Relaxed crystal structures

MgCdSeS (P3m1), relaxed in HSEsol:
{"group": "P3m1", "cell": {"a": 4.149, "c": 6.739}, "sites": [["Mg", "1a", 0, 0, 0], ["Cd", "1b", "1/3", "2/3", 0.4715], ["Se", "1a", 0, 0, 0.6185], ["S", "1b", "1/3", "2/3", 0.0975]]}

Mg7Cd8GeSe8S8 (Cm), relaxed in HSEsol:
{"group": "Cm", "cell": {"a": 13.327, "b": 16.721, "c": 9.852, "beta": 132.53}, "sites": [["Mg", "2a", 0, 0, 0], ["Mg", "4b", 0.0036, 0.2473, 0.9984], ["Mg", "4b", 0.2483, 0.1264, 0.4871], ["Mg", "4b", 0.26, 0.3731, 0.511], ["Cd", "2a", 0.4102, 0, 0.3309], ["Cd", "2a", 0.9033, 0, 0.335], ["Cd", "4b", 0.1514, 0.3737, 0.8296], ["Cd", "4b", 0.1615, 0.1248, 0.8329], ["Cd", "4b", 0.4061, 0.2506, 0.3326], ["Ge", "2a", 0.518, 0, 0.9995], ["Se", "2a", 0.3238, 0, 0.9991], ["Se", "2a", 0.8045, 0, 0.9989], ["Se", "4b", 0.0607, 0.1243, 0.4975], ["Se", "4b", 0.0614, 0.3742, 0.4994], ["Se", "4b", 0.3118, 0.2509, 0.0001], ["S", "2a", 0.2183, 0, 0.3275], ["S", "2a", 0.7299, 0, 0.3623], ["S", "4b", 0.2155, 0.2521, 0.3288], ["S", "4b", 0.4565, 0.1343, 0.8152], ["S", "4b", 0.4752, 0.3769, 0.8399]]}

Mg8Cd7GeSe8S8 (Cm), relaxed in HSEsol:
{"group": "Cm", "cell": {"a": 13.729, "b": 16.45, "c": 9.896, "beta": 133.92}, "sites": [["Mg", "2a", 0, 0, 0], ["Mg", "2a", 0.4783, 0, 0.996], ["Mg", "4b", 0.229, 0.125, 0.4982], ["Mg", "4b", 0.2492, 0.3752, 0.4978], ["Mg", "4b", 0.4885, 0.2493, 0.9976], ["Cd", "2a", 0.0663, 0, 0.6655], ["Cd", "4b", 0.0575, 0.2543, 0.6652], ["Cd", "4b", 0.2996, 0.3774, 0.1493], ["Cd", "4b", 0.3141, 0.1268, 0.1789], ["Ge", "2a", 0.5563, 0, 0.6628], ["Se", "2a", 0.2978, 0, 0.0093], ["Se", "2a", 0.8011, 0, 0.9818], ["Se", "4b", 0.0367, 0.1287, 0.4884], ["Se", "4b", 0.0643, 0.3796, 0.5075], ["Se", "4b", 0.3004, 0.2484, 0.9986], ["S", "2a", 0.3413, 0, 0.6634], ["S", "2a", 0.8806, 0, 0.6662], ["S", "4b", 0.1213, 0.3766, 0.1597], ["S", "4b", 0.1259, 0.1269, 0.1695], ["S", "4b", 0.3737, 0.2478, 0.6646]]}

Mg7Cd8BeSe8S8 (Cm), relaxed in HSEsol:
{"group": "Cm", "cell": {"a": 13.412, "b": 16.412, "c": 9.773, "beta": 133.33}, "sites": [["Mg", "2a", 0, 0, 0], ["Mg", "4b", 0.0068, 0.2523, 0.005], ["Mg", "4b", 0.2509, 0.3761, 0.4942], ["Mg", "4b", 0.2604, 0.1206, 0.5117], ["Cd", "2a", 0.4379, 0, 0.3261], ["Cd", "2a", 0.927, 0, 0.3311], ["Cd", "4b", 0.1829, 0.3772, 0.8387], ["Cd", "4b", 0.196, 0.1214, 0.8418], ["Cd", "4b", 0.4369, 0.2506, 0.3375], ["Be", "2a", 0.5087, 0, 0.004], ["Se", "2a", 0.1906, 0, 0.0027], ["Se", "2a", 0.6786, 0, 0.0029], ["Se", "4b", 0.1961, 0.248, 0.001], ["Se", "4b", 0.4452, 0.1228, 0.4994], ["Se", "4b", 0.4498, 0.3747, 0.5102], ["S", "2a", 0.1159, 0, 0.3336], ["S", "2a", 0.6114, 0, 0.2993], ["S", "4b", 0.1262, 0.2472, 0.3411], ["S", "4b", 0.367, 0.374, 0.8313], ["S", "4b", 0.3905, 0.1114, 0.8571]]}

Mg8Cd7ZnSe8S8 (Cm), relaxed in HSEsol:
{"group": "Cm", "cell": {"a": 13.393, "b": 16.524, "c": 9.801, "beta": 133.1}, "sites": [["Mg", "2a", 0, 0, 0], ["Mg", "2a", 0.4916, 0, 0.9979], ["Mg", "4b", 0.241, 0.3756, 0.4962], ["Mg", "4b", 0.2482, 0.1242, 0.496], ["Mg", "4b", 0.4947, 0.2502, 0.9966], ["Cd", "2a", 0.9262, 0, 0.3317], ["Cd", "4b", 0.1733, 0.3771, 0.8261], ["Cd", "4b", 0.1768, 0.124, 0.833], ["Cd", "4b", 0.4257, 0.2497, 0.3312], ["Zn", "2a", 0.4271, 0, 0.3298], ["Se", "2a", 0.2008, 0, 0.0162], ["Se", "2a", 0.6841, 0, 0.9995], ["Se", "4b", 0.1854, 0.2513, 0.9947], ["Se", "4b", 0.4347, 0.3749, 0.4993], ["Se", "4b", 0.4359, 0.118, 0.4859], ["S", "2a", 0.1131, 0, 0.331], ["S", "2a", 0.6018, 0, 0.3299], ["S", "4b", 0.1139, 0.2491, 0.3309], ["S", "4b", 0.3625, 0.1253, 0.8282], ["S", "4b", 0.3642, 0.376, 0.8316]]}

PbMg8Cd7Se8S8 (Cm), relaxed in HSEsol:
{"group": "Cm", "cell": {"a": 13.73, "b": 16.587, "c": 9.933, "beta": 133.66}, "sites": [["Pb", "2a", 0, 0, 0], ["Mg", "2a", 0.0758, 0, 0.6651], ["Mg", "2a", 0.5523, 0, 0.66], ["Mg", "4b", 0.0653, 0.2493, 0.6657], ["Mg", "4b", 0.3052, 0.374, 0.1669], ["Mg", "4b", 0.3271, 0.126, 0.1666], ["Cd", "2a", 0.4913, 0, 0.9955], ["Cd", "4b", 0.2451, 0.1291, 0.4951], ["Cd", "4b", 0.2495, 0.3758, 0.5043], ["Cd", "4b", 0.4969, 0.2532, 0.998], ["Se", "2a", 0.2585, 0, 0.6553], ["Se", "2a", 0.7339, 0, 0.6486], ["Se", "4b", 0.0146, 0.3729, 0.1671], ["Se", "4b", 0.2555, 0.2511, 0.6683], ["Se", "4b", 0.4967, 0.3686, 0.1749], ["S", "2a", 0.2142, 0, 0.0004], ["S", "2a", 0.6777, 0, 0.9968], ["S", "4b", 0.1804, 0.2473, 0.998], ["S", "4b", 0.428, 0.1274, 0.4938], ["S", "4b", 0.4334, 0.3766, 0.5047]]}

Mg7Cd8SnSe8S8 (Cm), relaxed in HSEsol:
{"group": "Cm", "cell": {"a": 13.371, "b": 16.782, "c": 9.892, "beta": 132.49}, "sites": [["Mg", "2a", 0, 0, 0], ["Mg", "4b", 0.0037, 0.2468, 0.9965], ["Mg", "4b", 0.2467, 0.1283, 0.4815], ["Mg", "4b", 0.2623, 0.3724, 0.5134], ["Cd", "2a", 0.408, 0, 0.3301], ["Cd", "2a", 0.91, 0, 0.3385], ["Cd", "4b", 0.1545, 0.3722, 0.8258], ["Cd", "4b", 0.1591, 0.1252, 0.8311], ["Cd", "4b", 0.4066, 0.2506, 0.3309], ["Sn", "2a", 0.5242, 0, 0.9984], ["Se", "2a", 0.3166, 0, 0.9976], ["Se", "2a", 0.8036, 0, 0.9981], ["Se", "4b", 0.0608, 0.3745, 0.495], ["Se", "4b", 0.0629, 0.1255, 0.4983], ["Se", "4b", 0.3132, 0.2498, 0.9996], ["S", "2a", 0.2173, 0, 0.3278], ["S", "2a", 0.7443, 0, 0.3795], ["S", "4b", 0.2153, 0.2536, 0.3246], ["S", "4b", 0.4563, 0.1407, 0.8034], ["S", "4b", 0.4751, 0.3771, 0.8412]]}

Mg8Cd8OSe8S7 (Cm), relaxed in HSEsol:
{"group": "Cm", "cell": {"a": 13.353, "b": 16.373, "c": 9.739, "beta": 133.27}, "sites": [["Mg", "2a", 0, 0, 0], ["Mg", "2a", 0.4907, 0, 0.9488], ["Mg", "4b", 0.0111, 0.2469, 0.0067], ["Mg", "4b", 0.2471, 0.3732, 0.4939], ["Mg", "4b", 0.2811, 0.1053, 0.5304], ["Cd", "2a", 0.0679, 0, 0.667], ["Cd", "2a", 0.5597, 0, 0.6672], ["Cd", "4b", 0.0747, 0.2464, 0.6685], ["Cd", "4b", 0.3217, 0.1223, 0.16], ["Cd", "4b", 0.3291, 0.3742, 0.1774], ["O", "2a", 0.3884, 0, 0.6692], ["Se", "2a", 0.3188, 0, 0.9907], ["Se", "2a", 0.8052, 0, 0.9964], ["Se", "4b", 0.0587, 0.3762, 0.5029], ["Se", "4b", 0.0755, 0.1222, 0.5062], ["Se", "4b", 0.3176, 0.2507, 0.0033], ["S", "2a", 0.8805, 0, 0.6639], ["S", "4b", 0.1318, 0.3775, 0.1571], ["S", "4b", 0.1447, 0.1202, 0.1816], ["S", "4b", 0.3863, 0.2463, 0.6671]]}
